Relaxed structures: amorphous Ti71La18Bi11 oxide

A learned potential made each cell by melting and quenching, and DFT then relaxed it at 0 K.

A cell of the glass, with its volume free (Bi4La6O65Ti25), relaxed in r2SCAN+rVV10:
100
Lattice="10.7472 0 0 0 10.7472 0 0 0 10.7472" pbc="T T T"
La 0.855 4.453 0.251
O 8.594 10.185 0.537
O 2.993 0.977 0.657
O 4.658 3.764 0.774
O 9.208 4.045 0.776
O 3.48 9.037 0.938
Bi 6.705 4.407 1.148
O 6.322 8.905 1.137
Ti 6.783 0.002 1.303
La 3.874 6.389 1.279
Ti 2.058 10.065 1.273
O 7.625 1.789 1.5
Ti 9.467 2.375 1.596
O 8.756 7.941 1.688
O 0.707 8.854 1.782
O 2.402 4.578 2.045
O 10.481 0.496 2.138
Ti 9.522 9.697 2.217
O 0.336 3.096 2.317
La 3.914 2.388 2.353
O 0.325 5.909 2.546
O 5.897 6.132 2.493
O 5.623 0.57 2.688
O 2.693 0.003 2.997
O 7.956 10.35 3.042
O 2.569 7.351 3.193
Ti 0.792 7.496 3.197
O 6.254 3.21 3.276
Bi 6.756 7.967 3.327
Ti 1.124 4.317 3.436
Ti 7.23 1.497 3.482
O 8.995 2.148 3.645
O 10.285 9.162 4.012
O 2.205 2.688 4.072
O 4.133 4.611 4.121
La 0.725 0.635 4.254
O 4.839 8.877 4.301
Ti 3.864 10.379 4.422
Ti 5.888 4.474 4.634
O 10.408 4.465 4.823
O 8.402 7.354 4.918
O 0.566 7.112 5.056
O 4.257 1.321 5.184
O 7.026 1.459 5.23
O 2.029 4.981 5.218
O 5.888 6.343 5.201
O 7.677 4.635 5.348
Ti 3.248 3.442 5.424
La 3.532 6.989 5.35
O 2.467 9.918 5.48
Ti 9.821 8.342 5.682
Bi 9.002 2.922 5.774
O 0.402 1.989 5.957
O 5.156 3.518 6.085
Ti 0.396 5.495 6.226
Ti 7.466 6.348 6.226
O 8.687 9.591 6.443
Ti 5.678 1.609 6.56
O 9.678 6.718 7.038
O 0.428 8.971 7.007
O 5.974 10.535 7.005
O 2.656 3.288 7.119
O 6.777 7.808 7.218
O 3.423 8.331 7.248
O 7.233 2.315 7.489
O 10.617 4.053 7.497
O 1.607 6.275 7.477
Ti 2.128 9.577 7.467
Ti 0.963 2.432 7.604
Ti 7.322 9.587 7.653
O 2.057 0.692 7.761
O 7.075 5.432 7.87
O 4.456 6.043 7.852
O 10.411 1.246 8.329
O 4.99 1.81 8.374
Ti 2.941 6.921 8.629
Ti 10.733 7.6 8.588
O 8.013 0.236 8.873
Ti 6.056 6.864 8.921
La 4.321 3.972 9.034
Ti 6.72 1.656 9.125
O 1.645 8.307 9.087
Bi 8.714 4.738 9.16
O 3.599 10.223 9.208
O 6.589 8.781 9.427
O 9.518 8.799 9.401
O 1.865 2.712 9.524
Ti 9.789 0.245 9.65
Ti 2.321 0.909 9.685
O 10.531 6.157 9.651
O 4.413 7.72 9.731
O 6.917 3.256 9.896
O 2.721 5.657 10.017
O 7.881 6.639 10.008
O 5.658 5.666 10.27
Ti 4.785 9.451 10.277
O 0.994 10.573 10.352
O 5.838 0.408 10.53
O 9.835 1.72 10.69
Ti 8.101 8.312 10.744

A cell of the glass, with its volume free (Bi4La6O65Ti25), relaxed in r2SCAN+rVV10:
100
Lattice="10.7247 0 0 0 10.7247 0 0 0 10.7247" pbc="T T T"
O 1.915 4.604 0.044
Ti 7.586 9.884 0.308
O 6.244 3.292 0.387
Ti 8.11 3.544 0.361
O 9.124 8.42 0.398
Ti 2.407 8.895 0.407
O 6.142 0.496 0.493
O 4.042 7.887 0.479
Ti 2.907 3.138 0.605
Ti 0.408 5.509 0.691
O 0.707 9.735 0.707
O 6.459 8.555 0.846
O 1.956 1.581 0.917
O 10.02 4.018 1.02
O 1.443 7.389 1.057
La 10.307 1.342 1.163
O 7.635 5.167 1.348
Ti 5.737 5.071 1.365
O 4.087 4.218 1.628
Ti 10.469 8.269 1.649
O 8.076 2.343 1.785
O 8.494 10.532 1.794
Ti 6.278 1.624 2.016
O 3.289 9.717 2.023
O 10.237 6.424 2.117
Ti 5.054 8.29 2.075
O 4.332 1.675 2.331
O 5.287 6.58 2.392
Ti 2.675 0.648 2.504
O 2.216 3.041 2.971
O 0.828 0.582 3.056
O 6.069 3.386 3.214
O 6.511 0.352 3.296
La 8.918 4.832 3.292
O 9.946 8.93 3.272
Ti 4.036 3.392 3.44
O 7.134 8.362 3.46
Ti 8.157 9.86 3.453
O 10.059 2.636 3.76
O 4.681 8.572 4.04
O 3.752 5.066 4.164
Bi 1.461 5.735 4.189
O 1.977 7.873 4.179
Ti 1.035 2.243 4.265
O 6.927 5.634 4.404
O 2.758 0.768 4.452
O 8.924 0.118 4.774
O 10.159 6.138 4.915
Ti 6.467 7.277 4.867
La 0.653 9.773 5.119
O 4.51 2.936 5.21
Ti 6.554 3.514 5.163
O 8.409 3.673 5.286
Ti 3.486 7.838 5.273
La 4.99 0.321 5.361
Ti 9.026 1.887 5.424
O 1.551 3.581 5.49
O 6.984 1.769 5.573
O 0.219 1.375 5.793
O 4.921 6.724 5.865
O 7.957 7.576 5.996
Ti 4.12 4.879 6.058
O 2.493 6.176 6.062
O 6.217 9.289 6.233
O 3.077 9.228 6.348
Ti 9.607 6.814 6.545
O 5.895 4.441 6.627
O 0.249 7.968 6.8
Bi 1.982 2.265 7.27
O 8.977 2.207 7.356
O 9.919 5.227 7.441
O 3.355 4.044 7.532
Ti 7.325 8.79 7.528
O 8.67 10.259 7.492
O 4.112 0.615 7.766
O 1.299 10.636 7.898
Ti 2.888 9.832 8.198
La 1.648 5.744 8.315
O 8.885 7.678 8.269
Ti 9.544 3.646 8.366
O 3.834 6.374 8.51
Ti 8.144 0.907 8.645
O 0.635 3.378 8.551
O 6.491 7.365 8.554
O 6.399 1.661 8.702
O 4.706 9.099 8.705
Bi 5.489 3.712 8.942
La 10.485 9.163 9.006
O 6.915 10.01 9.171
O 8.024 4.514 9.285
O 2.059 8.42 9.269
Ti 5.073 0.163 9.371
Ti 4.837 7.382 9.464
O 9.045 2.409 9.838
O 3.842 2.623 9.921
O 10.507 6.184 9.923
Bi 8.025 6.621 10.002
O 9.076 0.067 10.064
O 3.382 10.493 10.098
O 5.602 5.809 10.469

A cell of the glass, with its volume free (Bi3La7O65Ti25), relaxed in r2SCAN+rVV10:
100
Lattice="10.8278 0 0 0 10.8278 0 0 0 10.8278" pbc="T T T"
Ti 5.415 3.851 0.12
O 8.94 6.464 0.151
O 7.117 8.656 0.245
O 1.142 10.247 0.18
Ti 10.323 0.272 0.371
O 3.267 8.749 0.439
Ti 5.146 8.862 0.389
O 0.413 1.909 0.798
O 9.457 9.266 0.868
Ti 0.308 4.154 1.022
O 3.104 0.831 1.089
O 6.41 2.484 1.116
O 9.279 3.759 1.087
O 8.6 0.693 1.152
O 2.15 3.603 1.196
Bi 3.479 6.078 1.328
O 6.05 10.519 1.333
Ti 7.819 9.778 1.649
Ti 2.313 9.873 1.742
O 5.043 7.519 1.793
O 4.835 4.461 1.928
Ti 1.998 1.955 2.041
O 0.451 5.627 2.102
Bi 8.172 2.372 2.329
O 1.529 8.25 2.273
O 1.197 0.164 2.681
O 7.307 8.608 2.946
Ti 0.288 7.247 3.109
O 3.805 9.944 3.075
O 9.257 7.059 3.179
O 3.538 2.202 3.388
O 0.888 2.523 3.535
Bi 8.133 5.328 3.592
Ti 4.904 3.747 3.744
O 8.601 10.609 3.726
O 6.59 3.448 4.009
O 10.38 8.926 4.09
Ti 4.151 0.449 4.2
O 5.959 0.801 4.164
La 5.28 8.052 4.191
O 4.874 5.494 4.335
Ti 8.619 8.566 4.322
O 2.321 4.622 4.461
La 0.075 0.293 4.748
O 7.213 6.737 4.848
O 0.824 6.808 4.804
Ti 2.056 2.907 4.861
Ti 7.455 0.412 5.129
O 8.91 1.932 5.195
O 9.555 4.85 5.184
O 3.404 7.157 5.23
O 2.572 1.036 5.352
O 4.141 3.381 5.611
O 7.271 9.412 5.552
Ti 3.564 5.301 5.708
O 1.734 9.498 5.698
O 4.429 10.057 5.688
O 0.593 2.652 6.101
O 9.143 7.483 6.114
Ti 10.669 6.165 6.226
Ti 2.071 7.862 6.248
Ti 9.696 3.188 6.262
O 1.843 5.722 6.769
Ti 7.364 6.556 6.821
Ti 2.939 10.738 6.775
O 7.033 0.923 6.887
O 9.664 10.455 6.888
O 7.35 4.817 7.108
O 5.787 7.356 7.144
O 0.419 7.699 7.312
O 4.397 5.194 7.486
La 5.611 2.987 7.619
O 10.473 4.851 7.576
Ti 9.47 8.731 7.614
O 4.112 0.978 7.697
O 3.263 8.223 7.7
O 8.985 2.552 7.85
La 5.758 9.701 7.855
Ti 8.576 0.695 8.226
O 1.809 10.596 8.197
O 2.302 3.423 8.485
Ti 1.449 4.905 8.513
O 8.317 7.082 8.456
O 8.012 9.63 8.501
Ti 4.258 6.617 8.653
O 2.474 6.306 9.314
O 10.19 8.634 9.315
La 8.809 4.726 9.402
O 9.909 0.662 9.528
O 7.071 1.055 9.459
La 1.629 8.556 9.486
O 5.195 7.891 9.615
La 2.463 1.418 9.677
O 6.633 4.083 9.68
O 4.802 10.456 9.98
O 4.652 2.422 10.072
O 0.359 4.704 10.123
Ti 8.673 7.999 10.282
O 4.531 5.457 10.369
Ti 5.842 0.957 10.745

A cell of the glass, with its volume free (Bi4La6O65Ti25), relaxed in r2SCAN+rVV10:
100
Lattice="10.8265 0 0 0 10.8265 0 0 0 10.8265" pbc="T T T"
O 9.677 2.932 0.004
Ti 8.592 6.532 0.176
O 0.058 8.783 0.275
Ti 5.656 1.417 0.362
O 10.471 6.032 0.424
Bi 5.735 7.583 0.893
Ti 1.74 8.263 0.988
Ti 0.26 2.335 1.079
O 8.03 7.903 1.133
O 7.337 1.526 1.246
O 2.1 1.76 1.232
O 2.204 10.129 1.351
La 3.114 3.909 1.613
O 5.64 4.505 1.599
O 8.465 5.196 1.626
O 3.677 8.227 1.624
O 5.961 9.611 1.596
O 0.717 3.952 1.904
Ti 4.183 10.162 1.86
O 4.934 1.151 2.142
La 8.3 10.328 2.2
Ti 10.172 5.181 2.281
O 1.63 7.048 2.293
O 10.353 1.368 2.352
O 10.415 9.41 3.032
Bi 7.258 3.687 3.083
Ti 3.281 7.053 3.231
O 5.338 7.194 3.168
La 1.481 0.494 3.507
O 3.271 5.307 3.521
O 10.201 6.491 3.539
O 3.134 2.387 3.58
O 9.553 3.869 3.623
O 3.678 10.347 3.618
O 8.015 8.375 4.024
Ti 4.645 1.491 4.074
Ti 9.861 8.159 4.117
O 5.607 2.905 4.365
Ti 6.698 7.052 4.386
O 8.286 1.527 4.493
O 7.343 5.398 4.493
O 6.022 0.051 4.691
O 2.767 7.866 4.736
Ti 9.989 2.492 4.785
O 0.983 2.754 4.77
O 10.608 0.524 5.099
Bi 2.641 3.952 5.352
O 10.763 8.365 5.738
La 4.44 9.354 5.735
Ti 7.35 0.614 5.787
O 5.707 7.345 5.839
O 3.54 1.098 5.931
O 1.288 5.786 5.882
Ti 1.629 7.456 6.294
O 9.738 3.299 6.375
Bi 9.382 5.475 6.438
O 1.866 9.802 6.445
O 8.709 10.228 6.35
Ti 10.759 10.316 6.54
O 6.614 1.916 6.83
O 8.074 7.436 7.004
O 3.388 7.486 7.295
O 6.433 9.916 7.294
Ti 2.611 0.533 7.365
O 0.76 0.942 7.458
O 7.663 4.731 7.528
O 2.401 3.718 7.609
Ti 8.184 8.975 7.819
La 5.876 6.434 8.008
O 3.919 10.042 8.018
Ti 6.989 3.13 8.089
O 1.062 7.673 8.111
O 9.969 9.697 8.324
O 5.307 3.996 8.374
O 10.546 5.299 8.357
O 8.63 2.058 8.585
La 0.154 2.976 8.553
Ti 2.86 8.385 8.835
O 2.959 1.575 8.981
Ti 5.631 9.891 8.995
Ti 3.334 3.6 9.142
O 6.996 8.638 9.266
O 9.317 7.345 9.425
Ti 0.159 6.682 9.484
O 1.829 9.952 9.499
O 4.581 8.242 9.619
O 6.49 0.515 9.745
Ti 10.62 10.142 9.978
O 6.895 2.991 10.104
O 1.881 3.748 10.188
O 4.138 5.21 10.2
O 6.973 5.844 10.191
O 0.533 1.068 10.306
O 2.097 7.303 10.287
Ti 8.372 1.729 10.357
Ti 2.438 0.634 10.551
Ti 5.738 4.441 10.634
O 4.478 2.759 10.726
O 4.264 0.02 10.797
O 9.053 10.817 10.762

A cell of the glass, with its volume free (Bi4La6O63Ti24), relaxed in r2SCAN+rVV10:
97
Lattice="10.6367 0 0 0 10.6367 0 0 0 10.6367" pbc="T T T"
La 5.77 6.273 0.085
O 10.278 8.109 0.115
La 5.397 10.024 0.081
Ti 1.556 8.523 0.194
O 9.531 3.059 0.463
O 6.145 3.942 0.7
O 3.217 9.048 0.705
O 7.562 9.672 0.947
O 7.209 1.758 0.951
Ti 2.011 5.597 1.027
Bi 9.047 0.521 1.187
O 8.004 6.726 1.246
O 3.698 5.861 1.331
Ti 2.601 0.326 1.389
O 1.037 9.891 1.632
O 5.638 8.147 1.678
O 1.955 1.941 1.851
O 1.435 7.293 2.113
Ti 6.381 3.001 2.337
O 4.1 0.064 2.453
Ti 7.275 8.565 2.462
O 4.337 3.108 2.644
O 8.092 3.698 2.675
O 1.738 4.583 2.662
O 10.063 5.662 2.671
O 9.191 9.039 2.798
Ti 8.347 5.546 2.86
La 3.692 8.012 2.959
Ti 0.216 8.616 3.128
Ti 2.609 2.984 3.213
O 7.203 7.032 3.559
O 6.629 9.804 3.706
O 6.288 1.882 3.837
O 6.013 4.49 3.804
Ti 0.801 5.779 3.989
Ti 4.835 0.234 4.303
O 1.163 2.155 4.348
O 0.963 9.804 4.35
O 9.228 0.649 4.543
O 10.551 7.391 4.537
O 3.827 1.712 4.744
O 8.304 5.339 4.745
O 4.843 6.92 4.692
Ti 4.93 3.29 4.802
O 2.313 6.736 4.76
O 3.827 9.512 4.847
O 3.134 4.115 4.869
Ti 6.385 6.023 4.975
Ti 0.403 0.788 5.178
La 8.434 2.995 5.164
O 0.276 4.728 5.324
Ti 7.75 10.27 5.26
O 5.95 0.158 5.947
Ti 3.572 5.999 5.911
O 8.104 8.746 5.912
O 5.094 4.828 6.085
O 6.123 2.804 6.283
La 1.919 8.828 6.436
O 10.263 2.087 6.47
Bi 1.612 3.32 6.533
La 9.181 6.504 6.639
O 1.663 0.556 6.68
O 6.724 6.455 6.772
O 8.104 0.937 6.924
O 8.068 4.334 7.104
O 3.695 7.39 7.053
O 2.532 5.207 7.382
Bi 5.508 8.599 7.394
O 10.148 9.908 7.383
Ti 6.424 1.259 7.486
Ti 6.336 4.378 7.539
O 0.583 7.246 7.846
O 3.617 9.934 7.944
Ti 9.809 1.171 8.073
O 3.558 2.188 8.05
O 0.192 4.449 8.149
Ti 2.593 0.649 8.44
O 6.179 10.602 8.642
Ti 1.373 5.846 8.681
O 6.464 2.753 8.827
O 9.017 2.576 8.875
O 5.049 4.94 8.854
O 8.751 7.579 8.873
O 0.811 1.818 8.986
Ti 10.015 9.051 8.981
O 1.288 9.538 9.318
O 5.52 8.073 9.422
O 9.335 0 9.69
Ti 0.082 3.422 9.763
O 7.961 5.056 9.849
Bi 4.106 3.227 9.888
O 2.127 6.861 10.11
O 2.035 4.174 10.231
O 3.249 0.832 10.342
Ti 7.737 3.281 10.274
O 0.001 5.474 10.398
Ti 9.167 6.584 10.418

A cell of the glass, with its volume free (Bi4La6O63Ti24), relaxed in r2SCAN+rVV10:
97
Lattice="10.7328 0 0 0 10.7328 0 0 0 10.7328" pbc="T T T"
O 1.192 2.402 0.042
Ti 10.679 0.792 0.189
O 9.954 9.712 0.17
O 1.675 10.609 0.435
O 6.585 5.133 0.62
Ti 0.096 3.809 0.693
O 7.446 10.726 0.739
O 1.401 7.99 0.918
O 7.82 7.977 1.013
Ti 5.721 10.092 1.002
Bi 3.533 1.848 1.066
O 4.13 3.908 1.153
O 3.793 9.717 1.375
La 2.665 6.009 1.497
Bi 8.381 5.98 1.465
O 9.939 1.967 1.576
O 6.991 2.826 2.048
Ti 2.048 9.464 1.984
Ti 5.609 4.53 2.228
O 0.445 4.827 2.19
Bi 8.633 9.524 2.321
O 5.168 0.871 2.51
O 4.676 6.017 2.639
O 5.959 9.219 2.8
O 0.369 9.96 2.832
O 7.094 5.357 3.111
O 2.66 7.959 3.1
Ti 6.447 1.878 3.432
Ti 9.6 2.051 3.395
O 8.162 0.93 3.643
O 2.665 10.603 3.606
O 5.109 3.266 3.717
Ti 4.557 10.108 3.746
O 9.436 3.787 3.83
O 8.216 7.956 3.853
Ti 0.12 5.275 4.13
O 2.037 5.512 4.134
O 0.423 1.648 4.218
La 6.045 7.081 4.279
O 0.252 7.212 4.268
Ti 0.942 10.531 4.498
Ti 2.074 7.549 4.79
O 9.235 5.806 5.047
O 4.357 8.686 5.034
O 5.364 0.295 5.077
O 7.112 2.755 5.141
O 9.909 9.633 5.211
Ti 9.34 7.768 5.302
O 4.276 5.139 5.375
Ti 5.455 3.745 5.513
Ti 8.517 4.077 5.627
O 1.645 9.135 5.6
O 2.384 2.902 5.805
O 0.488 4.504 5.833
O 6.776 5.065 5.796
Ti 2.558 4.719 5.854
O 9.433 2.5 6.16
Ti 0.647 2.394 6.283
O 0.801 0.576 6.441
O 2.397 6.653 6.442
O 7.772 7.458 6.497
Bi 7.858 0.601 6.568
Ti 4.869 9.72 6.645
O 4.912 2.793 6.926
O 10.42 7.775 6.951
Ti 0.072 9.612 7.123
O 6.526 9.586 7.165
O 8.637 4.815 7.425
Ti 7.204 6.046 7.428
O 4.272 0.312 7.792
O 5.285 5.839 7.85
O 4.079 8.365 7.765
O 9.197 10.144 7.804
O 2.571 4.779 7.945
O 0.667 2.952 8.07
La 0.082 5.766 8.111
Ti 3.371 6.675 8.208
O 6.877 1.336 8.391
Ti 5.094 1.964 8.499
O 0.994 9.668 8.733
O 1.923 7.328 9.097
Ti 1.985 3.413 9.181
O 7.218 6.484 9.235
O 3.364 2.27 9.423
O 5.794 3.555 9.383
La 7.842 8.877 9.478
La 3.388 9.802 9.559
O 9.649 1.383 9.695
Ti 5.635 5.386 9.688
O 9.923 7.318 9.695
O 4.043 6.182 10.061
Ti 0.458 8.468 10.125
O 1.235 4.812 10.289
O 5.604 9.072 10.273
La 7.644 2.343 10.502
O 5.095 0.939 10.593
O 9.267 4.216 10.717
